Relaxed structures: amorphous Ti56Ca32Fe12

A learned potential made each cell by melting and quenching, and DFT then relaxed it at 0 K.

A cell of the glass, with its volume free (32 Ca, 12 Fe and 56 Ti atoms), relaxed in r2SCAN:
100
Lattice="13.4948 0 0 0 13.4948 0 0 0 13.4948" pbc="T T T"
Ca 6.48 3.291 0.007
Fe 11.526 3.67 0.247
Fe 0.097 5.778 0.305
Ti 11.987 7.876 0.29
Ti 9.315 4.736 0.359
Ca 6.843 12.931 0.63
Ti 0.532 0.049 0.654
Ti 0.345 3.194 0.678
Ti 1.544 7.723 0.942
Ca 3.055 11.241 0.898
Ti 13.486 10.327 1.293
Ca 3.387 1.61 1.425
Ti 11.643 1.554 1.384
Ti 10.752 10.186 1.412
Fe 9.281 0.8 1.769
Ca 7.298 9.455 1.783
Ti 11.543 5.48 1.954
Ti 9.906 7.631 2.437
Ti 0.835 5.291 2.5
Ca 3.951 5.308 2.547
Ti 9.684 3.229 2.632
Ti 12.013 12.552 2.559
Ti 9.235 12.296 2.744
Ca 7.385 5.677 2.815
Fe 0.909 12.091 2.795
Ti 12.75 7.825 2.865
Ti 0.537 1.105 2.991
Ti 12.384 3.267 3.482
Fe 1.661 7.343 3.491
Ca 4.37 8.726 3.548
Ca 6.978 1.742 3.615
Ti 1.362 9.84 3.691
Ti 12.176 10.261 3.841
Ti 9.49 9.948 3.946
Ti 10.573 1.023 3.99
Ca 3.282 12.867 4.495
Ti 10.133 5.548 4.64
Ti 12.985 5.748 4.791
Ca 2.014 3.243 4.917
Ti 8.293 7.915 4.867
Ca 6.851 11.444 4.907
Ti 0.013 12.262 5.101
Fe 0.184 8.362 5.162
Ti 11.041 7.967 5.362
Ti 10.675 12.182 5.446
Ti 12.88 1.435 5.499
Ti 10.501 3.08 5.565
Ca 2.805 6.527 6.07
Ca 7.386 4.578 6.258
Ti 9.346 9.859 6.642
Ti 12.235 10.174 6.627
Ti 12.669 4.02 6.931
Ca 8.327 0.607 6.975
Fe 11.019 5.675 6.99
Ca 5.932 8.45 7.102
Ca 1.862 10.101 7.135
Ti 9.106 6.989 7.237
Ti 13.339 7.171 7.253
Ca 4.798 2.219 7.43
Ti 11.333 0.928 7.464
Fe 12.828 12.378 7.528
Ca 1.548 0.674 7.779
Ti 10.126 3.784 8.268
Ti 11.109 8.422 8.299
Ti 10.582 11.794 8.27
Ca 5.076 11.975 8.255
Ca 1.779 4.56 8.983
Ti 12.015 5.631 9.292
Ti 12.41 2.651 9.537
Fe 13.454 8.12 9.576
Ti 12.797 10.422 9.645
Ca 5.973 5.754 9.689
Ti 12.631 13.159 9.797
Ti 9.398 6.063 9.934
Ca 8.247 9.129 9.851
Ca 7.578 2.749 9.987
Ca 2.924 8.05 10.025
Ti 10.374 0.883 10.247
Ca 7.844 12.715 10.61
Ca 2.073 11.677 10.794
Ti 11.257 8.139 10.921
Ti 10.594 11.431 10.917
Ti 10.326 3.617 11.137
Ca 4.732 0.781 11.248
Ca 1.509 1.668 11.405
Ti 0.373 6.462 11.404
Fe 13.205 3.996 11.634
Fe 8.415 5.194 11.816
Ca 5.497 10.22 11.798
Ti 0.262 9.226 12.049
Ti 12.086 1.49 12.223
Ti 11.411 5.669 12.256
Fe 11.481 9.896 12.483
Ti 12.77 11.901 12.481
Ca 2.881 4.868 12.612
Ti 9.292 7.38 12.807
Ti 9.02 10.206 12.849
Ti 9.344 1.819 13.048
Ca 6.146 6.917 13.073
Ti 10.369 12.778 13.49

A cell of the glass, with its volume free (32 Ca, 12 Fe and 56 Ti atoms), relaxed in r2SCAN:
100
Lattice="13.4265 0 0 0 13.4265 0 0 0 13.4265" pbc="T T T"
Ti 6.496 8.425 0.238
Ti 5.836 1.491 0.349
Fe 4.939 3.879 0.265
Ti 9.219 3.921 0.297
Ca 2.037 4.864 0.307
Ca 2.825 8.644 0.407
Ti 7.178 5.724 0.575
Fe 8.848 9.204 0.61
Ca 0.417 11.553 0.858
Ti 9.616 11.424 0.976
Ti 8.249 0.579 1.233
Fe 7.388 2.99 1.341
Ti 9.498 6.796 1.616
Ca 3.108 1.817 1.701
Ti 7.061 11.268 1.674
Ti 4.789 6.58 1.899
Ca 11.616 9.005 2.014
Ti 5.462 3.827 2.551
Ca 13.28 1.67 2.672
Ca 12.031 5.279 2.689
Ti 7.16 7.737 2.716
Ti 8.179 4.935 2.96
Ti 5.027 9.42 2.995
Ti 6.31 0.3 3.125
Ti 8.829 9.741 3.168
Ca 9.874 2.285 3.261
Ca 3.295 12.145 3.423
Ti 8.85 12.465 3.535
Ca 1.67 8.694 3.627
Ca 2.315 4.802 3.941
Fe 6.158 5.965 3.862
Ti 9.309 7.239 4.341
Ca 11.99 11.67 4.379
Ti 7.089 2.794 4.488
Ti 6.751 11.244 4.534
Ti 4.602 1.825 4.648
Ti 4.399 7.299 4.682
Fe 9.799 4.816 5.083
Ti 5.142 4.478 5.375
Ca 12.017 7.837 5.542
Ti 6.917 8.565 5.456
Ti 7.559 0.315 5.798
Ti 7.66 5.731 5.802
Ti 4.514 9.796 5.822
Ti 9.216 10.332 5.778
Ca 1.676 1.33 5.915
Ca 11.176 1.222 6.163
Ca 12.681 4.369 6.199
Ti 4.905 12.911 6.274
Ti 8.586 3.192 6.72
Ca 1.698 11.124 6.837
Ca 2.053 7.33 7.009
Ti 5.865 2.114 7.14
Ti 9.121 7.9 7.162
Ti 6.774 10.814 7.221
Fe 10.047 5.59 7.328
Ti 5.411 6.732 7.25
Fe 6.443 4.286 7.526
Ti 9.386 12.47 7.533
Ca 3.287 4.039 7.756
Fe 4.51 11.403 7.982
Ca 11.767 10.109 8.158
Fe 9.03 1.251 8.284
Ti 4.323 9.156 8.493
Ti 6.816 13.309 8.494
Ti 7.957 5.678 8.637
Ti 10.47 3.462 8.697
Ti 7.021 8.519 8.901
Ti 8.764 10.513 9.14
Ca 3.343 0.394 9.151
Ca 12.149 6.461 9.233
Ca 12.124 0.144 9.425
Ti 7.612 2.722 9.495
Fe 5.24 2.583 9.632
Ca 0.438 3.283 9.598
Fe 5.131 7.229 9.568
Ti 5.531 4.929 9.844
Ti 9.473 7.865 9.959
Ti 6.028 11.138 10.038
Ti 8.93 13.191 10.343
Ca 2.487 6.489 10.458
Ca 1.874 10.45 10.492
Ti 9.291 4.921 10.928
Ti 5.963 0.805 11.033
Ti 9.801 2.317 11.086
Ti 7.136 6.892 11.27
Ti 4.982 8.763 11.36
Ti 4.04 3.1 11.629
Ti 8.059 9.62 11.647
Ca 11.041 10.567 11.662
Ti 6.852 3.657 12.098
Ca 1.365 0.966 12.242
Fe 7.894 1.397 12.391
Ti 7.589 12.291 12.413
Ca 12.082 4.145 12.516
Ti 9.598 7.147 12.524
Ti 4.908 6.074 12.564
Ca 12.889 7.613 12.569
Ca 4.404 11.869 13.162
Ca 11.125 0.604 13.282

A cell of the glass, with its volume free (32 Ca, 12 Fe and 56 Ti atoms), relaxed in r2SCAN:
100
Lattice="13.4979 0 0 0 13.4979 0 0 0 13.4979" pbc="T T T"
Ca 11.486 6.256 0.024
Ca 4.568 2.768 0.295
Ti 10.99 9.558 0.68
Ca 8.034 4.149 0.77
Fe 10.615 12.021 0.786
Fe 0.591 13.269 0.84
Fe 13.004 8.787 1.155
Ca 7.957 10.467 1.312
Ca 5.233 6.448 1.919
Ti 13.143 11.059 2.039
Ti 2.248 1.015 2.096
Ti 12.06 0.048 2.244
Ti 2.375 11.622 2.163
Ca 5.314 12.76 2.192
Ti 1.365 8.89 2.403
Ca 8.601 0.715 2.485
Ca 13.454 6.03 2.735
Ti 0.019 2.438 2.79
Ca 9.079 7.437 3.044
Ti 3.942 9.388 3.084
Ti 10.423 11.363 3.052
Ti 2.285 4.062 3.29
Ca 10.551 3.673 3.504
Ti 11.987 8.888 3.47
Fe 0.811 13.177 3.541
Ca 5.079 2.601 4.144
Ti 2.907 6.88 4.095
Ti 6.662 10.389 4.243
Fe 8.165 12.19 4.51
Ti 1.671 10.726 4.577
Ti 3.245 13.053 4.555
Ti 12.556 1.179 4.743
Ti 1.954 1.897 4.839
Fe 4.332 10.843 4.786
Ti 12.481 11.57 4.787
Ti 5.679 7.952 4.932
Ti 0.173 3.831 5.218
Ti 9.33 9.977 5.186
Ti 10.187 13.246 5.234
Ti 0.604 8.307 5.291
Ca 7.228 5.255 5.366
Ti 12.094 6.404 5.472
Ti 5.855 12.712 5.544
Fe 1.467 6.119 5.766
Fe 4.324 6.19 5.959
Ti 2.706 4.215 6.125
Ti 3.218 8.808 6.184
Ti 11.662 9.059 6.201
Ti 9.569 7.246 6.294
Ti 0.984 13.103 6.264
Ca 7.946 1.607 6.372
Fe 7.603 8.55 6.523
Ti 5.915 10.125 6.923
Ti 8.242 11.687 6.867
Ti 3.452 0.911 7.048
Ca 10.77 3.755 7.041
Ti 0.319 10.656 7.075
Ti 3.354 11.548 7.069
Ti 12.14 0.634 7.291
Ti 11.064 11.516 7.308
Ti 1.113 2.232 7.56
Ti 0.327 5.21 7.607
Fe 0.377 7.735 7.629
Ti 5.454 7.366 7.761
Ti 2.682 6.752 7.876
Ca 5.163 3.837 8.032
Ti 11.662 7.068 8.077
Ti 9.542 9.269 8.143
Fe 4.193 9.344 8.408
Ti 1.754 9.536 8.792
Ti 1.786 12.868 8.79
Ca 5.999 12.974 8.771
Ca 8.367 6.223 9.033
Ti 12.721 12.184 9.195
Ti 12.395 9.473 9.31
Ca 9.796 0.298 9.367
Ti 0.361 7.204 9.972
Ca 6.764 9.615 9.992
Ca 2.221 4.336 10.104
Ti 3.621 11.15 10.178
Ti 3.661 8.242 10.298
Ca 11.757 4.348 10.413
Ca 3.749 1.216 10.563
Ti 10.907 7.708 10.591
Ca 7.663 2.954 10.699
Ca 0.062 1.131 10.777
Ti 1.015 11.307 10.959
Fe 1.538 9.001 11.103
Ca 10.059 10.817 11.233
Ca 5.338 5.732 11.414
Ti 12.937 9.054 12.064
Ca 6.985 13.171 12.385
Ca 8.267 7.599 12.618
Ti 12.594 11.971 12.914
Ti 2.455 12.889 12.959
Ca 10.76 1.493 13.098
Ca 1.956 6.956 13.206
Ca 4.576 9.85 13.173
Ca 0.89 3.114 13.449
Ti 1.503 10.381 13.43

A cell of the glass, with its volume free (32 Ca, 12 Fe and 56 Ti atoms), relaxed in r2SCAN:
100
Lattice="13.4464 0 0 0 13.4464 0 0 0 13.4464" pbc="T T T"
Ca 1.181 1.137 0.244
Ca 8.849 4.383 0.299
Ca 7.417 0.54 0.663
Ca 10.918 1.587 0.754
Ti 4.084 12.955 0.879
Ca 5.893 10.35 0.997
Ca 12.796 5.121 1.233
Ti 1.805 11.364 1.249
Ti 0.965 8.481 1.472
Ca 8.394 7.801 1.587
Ca 2.828 5.761 1.835
Ti 3.432 8.853 2.502
Fe 3.603 11.155 2.889
Ca 8.776 11.392 2.88
Ca 11.759 8.75 3.119
Ca 12.456 12.27 3.12
Ca 3.278 2.705 3.174
Ca 6.979 3.638 3.319
Ti 2.509 13.096 3.483
Fe 1.66 7.897 3.692
Ca 13.108 2.316 3.956
Ti 0.228 6.001 4.035
Ca 5.592 6.877 4.007
Ti 1.496 10.431 3.987
Ca 5.79 0.011 4.096
Ca 10.27 5.597 4.104
Ca 9.486 1.22 4.181
Ti 5.503 10.3 4.318
Ti 8.215 8.764 4.877
Fe 7.4 10.96 5.382
Ti 2.495 6.292 5.47
Ti 3.285 8.831 5.532
Ti 10.363 10.386 5.506
Ti 0.253 8.523 5.608
Fe 12.676 10.853 5.791
Ti 0.852 12.618 5.844
Ti 3.439 11.597 5.859
Ti 1.517 3.72 6.06
Ti 3.08 1.062 6.219
Ti 11.535 12.979 6.238
Ca 4.783 3.939 6.346
Ti 8.802 12.386 6.482
Ti 11.029 7.989 6.563
Ti 5.943 8.819 6.573
Ti 13.236 5.859 6.737
Ca 10.865 3.309 6.875
Fe 1.703 10.472 6.892
Ca 8.083 6.207 7.216
Ti 5.96 11.734 7.152
Ti 0.128 1.37 7.314
Ca 7.204 1.549 7.371
Ti 8.3 9.749 7.567
Ti 4.373 7.025 7.751
Fe 2.314 2.528 7.925
Ti 1.709 7.875 7.956
Ti 13.133 9.884 7.978
Ti 10.614 11.189 8.145
Ti 2.442 5.232 8.175
Ti 3.881 9.752 8.224
Fe 12.476 7.67 8.319
Ti 2.287 12.753 8.297
Ti 0.038 3.837 8.65
Ti 10.432 0.366 8.678
Ti 13.058 12.56 8.669
Ti 4.154 1.553 8.914
Ti 11.44 5.828 9.005
Fe 6.214 10.442 9.109
Fe 12.128 1.924 9.271
Ti 6.292 8.26 9.253
Ti 10.506 8.69 9.267
Ti 7.896 12.28 9.275
Fe 0.577 5.922 9.601
Ti 4.596 12.221 9.628
Ca 5.609 4.546 9.824
Ti 1.092 1.304 9.889
Ti 1.844 10.094 10.018
Ca 9.175 2.953 10.22
Ti 3.095 7.484 10.202
Ti 0.099 7.961 10.437
Fe 10.508 12.068 10.435
Ti 12.346 10.548 10.524
Ti 6.352 0.986 10.593
Ca 8.617 6.506 10.878
Ti 4.582 9.784 10.991
Ti 12.127 0.293 11.114
Ti 1.231 12.372 11.195
Ca 2.379 4.082 11.273
Ca 8.37 10.046 11.436
Ti 3.642 0.567 11.508
Ca 12.26 3.943 11.523
Ti 9.123 13.433 11.45
Ti 5.831 12.209 11.926
Fe 3.366 11.825 12.296
Ti 1.681 7.147 12.518
Ti 0.535 9.923 12.565
Ca 11.417 7.762 12.682
Ca 5.266 6.956 12.823
Ti 3.057 9.514 13.23
Ca 5.181 2.965 13.258
Ca 11.116 11.434 13.354

A cell of the glass, with its volume free (32 Ca, 12 Fe and 56 Ti atoms), relaxed in r2SCAN:
100
Lattice="13.4838 0 0 0 13.4838 0 0 0 13.4838" pbc="T T T"
Ti 7.32 5.484 0.051
Ti 4.814 9.762 0.109
Ti 9.646 9.931 0.123
Ti 2.455 11.463 0.052
Ti 9.335 1.927 0.29
Ti 11.957 6.341 0.378
Ti 9.79 4.877 0.52
Fe 2.605 8.939 0.572
Ti 7.186 11.089 0.666
Fe 9.712 7.327 0.757
Fe 11.326 0.68 0.897
Ti 4.877 12.485 0.877
Ti 13.479 12.785 0.921
Ti 6.998 0.826 0.994
Ti 7.498 8.236 0.989
Fe 12.094 8.574 1.141
Ti 2.883 0.96 1.2
Ti 9.402 12.777 1.27
Ti 11.585 10.973 1.581
Ti 0.243 1.789 1.756
Ti 0.099 4.769 1.761
Ti 2.476 6.733 1.926
Ti 0.744 10.108 1.866
Ti 7.918 3.551 2.039
Ti 11.164 2.971 2.122
Ti 5.491 5.261 2.071
Fe 2.133 12.544 2.193
Ti 2.456 3.68 2.408
Ti 5.031 7.98 2.384
Ti 3.451 10.291 2.385
Fe 5.984 10.383 2.622
Ti 8.25 6.211 2.693
Ti 13.386 7.429 2.814
Ti 10.269 8.435 2.804
Ti 8.876 1.318 2.998
Ti 8.836 10.829 2.962
Ti 11.614 0.141 3.138
Ti 11.206 5.723 3.087
Ti 6.738 12.702 3.164
Ca 5.2 2.217 3.291
Fe 13.407 12.182 3.354
Fe 2.003 8.648 3.465
Fe 3.651 5.359 3.58
Ti 3.944 12.718 3.566
Ti 1.328 0.558 3.942
Ti 13.359 3.347 3.895
Ti 7.305 8.686 3.917
Ti 12.594 9.777 4.095
Fe 10.912 11.433 4.223
Ti 9.508 3.885 4.255
Ti 1.447 5.699 4.306
Ti 4.775 10.089 4.637
Ti 3.652 7.458 4.732
Ti 1.79 11.038 4.654
Fe 11.726 7.725 4.939
Ti 9.231 12.778 4.975
Ti 9.486 6.786 5.137
Ca 6.307 5.348 5.279
Ti 7.142 11.13 5.28
Ti 9.65 9.696 5.394
Ca 2.834 3.108 5.687
Ti 0.996 8.298 5.65
Ti 12.742 12.087 5.684
Ca 11.451 1.642 5.922
Ca 7.419 1.679 5.931
Ca 12.389 5.472 6.41
Ca 4.687 13.038 6.47
Fe 0.611 10.413 6.713
Ti 12.055 9.384 6.829
Ca 6.497 8.567 7.067
Ti 10.493 11.685 7.211
Ca 1.427 0.078 7.46
Ca 3.293 9.983 7.627
Ca 9.208 4.156 7.709
Ca 3.108 6.196 7.812
Ca 9.73 7.78 8.347
Ca 7.594 12.313 8.295
Ca 0.507 3.362 8.904
Ca 4.789 2.602 8.993
Ca 10.963 0.787 9.41
Ca 13.467 7.666 9.478
Ca 13.266 11.272 9.488
Ca 6.64 6.023 9.862
Ca 10.087 10.436 10.296
Ca 11.103 5.374 10.757
Ca 6.716 9.529 11.039
Ca 4.588 12.701 11.043
Ca 2.681 9.31 11.092
Ca 8.146 3.227 11.227
Ca 1.248 0.514 11.652
Ca 8.091 13.143 11.777
Ti 8.985 7.374 12.121
Ca 1.54 4.751 12.341
Ti 11.567 8.538 12.257
Ca 12.125 2.634 12.503
Ti 11.292 12.52 12.594
Ca 4.535 6.776 12.722
Ti 13.32 10.554 12.753
Ca 4.964 2.922 13.019
Ti 0.631 7.9 13.324
